Relaxed crystal structures

TaCo4Ge4 (C2/m), relaxed in r2SCAN:
{"group": "C2/m", "cell": {"a": 23.808, "b": 2.882, "c": 3.481, "beta": 97.53}, "sites": [["Ta", "2a", 0, 0, 0], ["Co", "4i", 0.1136, 0, 0.1084], ["Co", "4i", 0.3217, 0, 0.3126], ["Ge", "4i", 0.2153, 0, 0.22], ["Ge", "4i", 0.4259, 0, 0.426]]}

TaCo4Ge4 (C2/m), relaxed in r2SCAN:
{"group": "C2/m", "cell": {"a": 12.463, "b": 7.812, "c": 4.87, "beta": 96.93}, "sites": [["Ta", "4i", 0.185, 0, 0.7795], ["Co", "8j", 0.1785, 0.256, 0.3017], ["Co", "4g", 0, 0.2488, 0], ["Co", "4h", 0, 0.2426, 0.5], ["Ge", "8j", 0.1567, 0.3401, 0.8009], ["Ge", "4i", 0.0709, 0, 0.2636], ["Ge", "4i", 0.0689, 0.5, 0.2761]]}

TaCo4Ge4 (P21), relaxed in r2SCAN:
{"group": "P2_1", "cell": {"a": 5.52, "b": 5.773, "c": 15.753, "beta": 91.54}, "sites": [["Co", "2a", 0.2517, 0.2525, 0.0015], ["Ta", "2a", 0.5055, 0.5075, 0.087], ["Ta", "2a", 0.0065, -0.0017, 0.0875], ["Ge", "2a", 0.0081, 0.5052, 0.0945], ["Ge", "2a", 0.5059, 0.0012, 0.0969], ["Co", "2a", 0.7649, 0.2566, 0.1753], ["Co", "2a", 0.2581, 0.75, 0.1902], ["Co", "2a", 0.745, 0.7851, 0.232], ["Ge", "2a", 0.4828, 0.4391, 0.255], ["Ge", "2a", 0.0609, 0.0705, 0.2548], ["Co", "2a", 0.7441, 0.1928, 0.3448], ["Co", "2a", 0.2416, 0.301, 0.3582], ["Ge", "2a", 0.9434, 0.5815, 0.3422], ["Ge", "2a", 0.4412, 0.9011, 0.3359], ["Co", "2a", 0.7356, 0.8031, 0.4504], ["Co", "2a", 0.2434, 0.694, 0.4495], ["Ge", "2a", 0.5595, 0.428, 0.4493], ["Ge", "2a", 0.0487, 0.0622, 0.4528]]}

TaCo4Ge4 (P63mc), relaxed in r2SCAN:
{"group": "P6_3mc", "cell": {"a": 3.95, "c": 18.871}, "sites": [["Ge", "2b", "1/3", "2/3", 0], ["Co", "2a", 0, 0, 0.0435], ["Ta", "2b", "1/3", "2/3", 0.5892], ["Ge", "2a", 0, 0, 0.1733], ["Co", "2b", "1/3", "2/3", 0.7216], ["Co", "2a", 0, 0, 0.2997], ["Ge", "2b", "1/3", "2/3", 0.2818], ["Co", "2b", "1/3", "2/3", 0.8623], ["Ge", "2a", 0, 0, 0.4198]]}

TaCo4Ge4 (P21), relaxed in r2SCAN:
{"group": "P2_1", "cell": {"a": 5.951, "b": 5.579, "c": 29.756, "beta": 89.88}, "sites": [["Co", "2a", 0.2503, 0.2448, 0.0001], ["Ta", "2a", -0.0011, -0.0064, 0.0463], ["Ta", "2a", 0.5001, 0.496, 0.0476], ["Ge", "2a", 0.0007, 0.4947, 0.0477], ["Ge", "2a", 0.4986, -0.005, 0.0463], ["Co", "2a", 0.7499, 0.2457, 0.093], ["Co", "2a", 0.2483, 0.7432, 0.095], ["Ta", "2a", -0.0109, 0.4939, 0.1423], ["Ta", "2a", 0.5077, -0.0042, 0.1394], ["Ge", "2a", -0.002, -0.0059, 0.1394], ["Ge", "2a", 0.5012, 0.4956, 0.1438], ["Co", "2a", 0.2451, 0.2407, 0.1831], ["Co", "2a", 0.7556, 0.756, 0.1936], ["Co", "2a", 0.245, 0.7488, 0.1973], ["Ge", "2a", -0.0157, 0.0617, 0.2302], ["Ge", "2a", 0.5144, 0.0537, 0.2297], ["Ge", "2a", 0.2505, 0.4485, 0.2537], ["Ge", "2a", 0.7555, 0.4588, 0.2517], ["Co", "2a", 0.0013, 0.75, 0.282], ["Co", "2a", 0.5034, 0.7485, 0.2822], ["Co", "2a", -0.0008, 0.2543, 0.3048], ["Co", "2a", 0.5048, 0.2535, 0.3032], ["Ge", "2a", 0.2516, 0.9526, 0.3313], ["Ge", "2a", 0.7518, 0.9495, 0.3321], ["Ge", "2a", 0.0011, 0.5585, 0.3578], ["Ge", "2a", 0.5019, 0.557, 0.3573], ["Co", "2a", 0.2516, 0.2554, 0.3856], ["Co", "2a", 0.7507, 0.2556, 0.3857], ["Co", "2a", 0.2516, 0.7558, 0.407], ["Co", "2a", 0.7504, 0.7558, 0.4074], ["Ge", "2a", 0.0007, 0.0582, 0.4353], ["Ge", "2a", 0.5007, 0.0585, 0.4354], ["Ge", "2a", 0.2504, 0.4507, 0.461], ["Ge", "2a", 0.7504, 0.4504, 0.4611], ["Co", "2a", 0, 0.7531, 0.4891], ["Co", "2a", 0.5003, 0.7531, 0.4891]]}

CoGe (C2/m), relaxed in r2SCAN:
{"group": "C2/m", "cell": {"a": 6.828, "b": 3.971, "c": 11.97, "beta": 90.27}, "sites": [["Co", "4i", 0.1663, 0, 0.2479], ["Co", "4i", 0.1675, 0, 0.6415], ["Co", "4i", 0.1751, 0, 0.8546], ["Ge", "4i", 0.1642, 0, 0.0564], ["Ge", "4i", 0.1678, 0, 0.443], ["Ge", "4i", 0.4996, 0, 0.7344]]}

TaCo4Ge4 (P21), relaxed in r2SCAN:
{"group": "P2_1", "cell": {"a": 5.541, "b": 5.858, "c": 30.763, "beta": 90.68}, "sites": [["Co", "2a", 0.7502, 0.2495, 0], ["Ta", "2a", 0.0037, 0.5003, 0.0462], ["Ta", "2a", 0.5024, -0.0013, 0.0463], ["Ge", "2a", 0.0028, 0.0002, 0.0453], ["Ge", "2a", 0.503, 0.4986, 0.0451], ["Co", "2a", 0.2571, 0.2493, 0.0918], ["Co", "2a", 0.7547, 0.7499, 0.0912], ["Ta", "2a", 0.5065, 0.5055, 0.1362], ["Ta", "2a", 0.01, 0.9938, 0.1364], ["Ge", "2a", 0.0096, 0.5018, 0.1394], ["Ge", "2a", 0.5082, -0.0011, 0.1405], ["Co", "2a", 0.7641, 0.252, 0.1801], ["Co", "2a", 0.2551, 0.7484, 0.1895], ["Co", "2a", 0.7432, 0.7949, 0.2109], ["Ge", "2a", 0.4918, 0.4452, 0.2219], ["Ge", "2a", 0.0582, 0.0758, 0.2214], ["Co", "2a", 0.7386, 0.1968, 0.2676], ["Co", "2a", 0.2365, 0.3089, 0.2737], ["Ge", "2a", 0.9428, 0.5835, 0.265], ["Ge", "2a", 0.4331, 0.9103, 0.2627], ["Co", "2a", 0.7299, 0.8067, 0.3193], ["Co", "2a", 0.2345, 0.6988, 0.3208], ["Ge", "2a", 0.5502, 0.4354, 0.32], ["Ge", "2a", 0.0427, 0.0648, 0.3211], ["Co", "2a", 0.746, 0.1965, 0.3717], ["Co", "2a", 0.2473, 0.3097, 0.3707], ["Ge", "2a", 0.9345, 0.5733, 0.3709], ["Ge", "2a", 0.434, 0.9332, 0.3712], ["Co", "2a", 0.7404, 0.8094, 0.423], ["Co", "2a", 0.2396, 0.697, 0.4229], ["Ge", "2a", 0.5523, 0.4338, 0.4226], ["Ge", "2a", 0.0532, 0.0741, 0.4226], ["Co", "2a", 0.7533, 0.1978, 0.4742], ["Co", "2a", 0.2534, 0.3097, 0.4743], ["Ge", "2a", 0.9406, 0.5734, 0.4743], ["Ge", "2a", 0.4406, 0.9335, 0.4742]]}

TaCo4Ge4 (P21/m), relaxed in r2SCAN:
{"group": "P2_1/m", "cell": {"a": 5.175, "b": 3.468, "c": 13.395, "beta": 90.56}, "sites": [["Ta", "2e", 0.2459, 0.25, 0.0401], ["Co", "2e", 0.4938, 0.25, 0.4097], ["Co", "2e", 0.5096, 0.25, 0.8499], ["Co", "2e", 0.9904, 0.25, 0.371], ["Co", "2e", 0.9931, 0.25, 0.8234], ["Ge", "2e", 0.2968, 0.25, 0.2494], ["Ge", "2e", 0.2999, 0.25, 0.6828], ["Ge", "2e", 0.762, 0.25, 0.1096], ["Ge", "2e", 0.8043, 0.25, 0.5361]]}
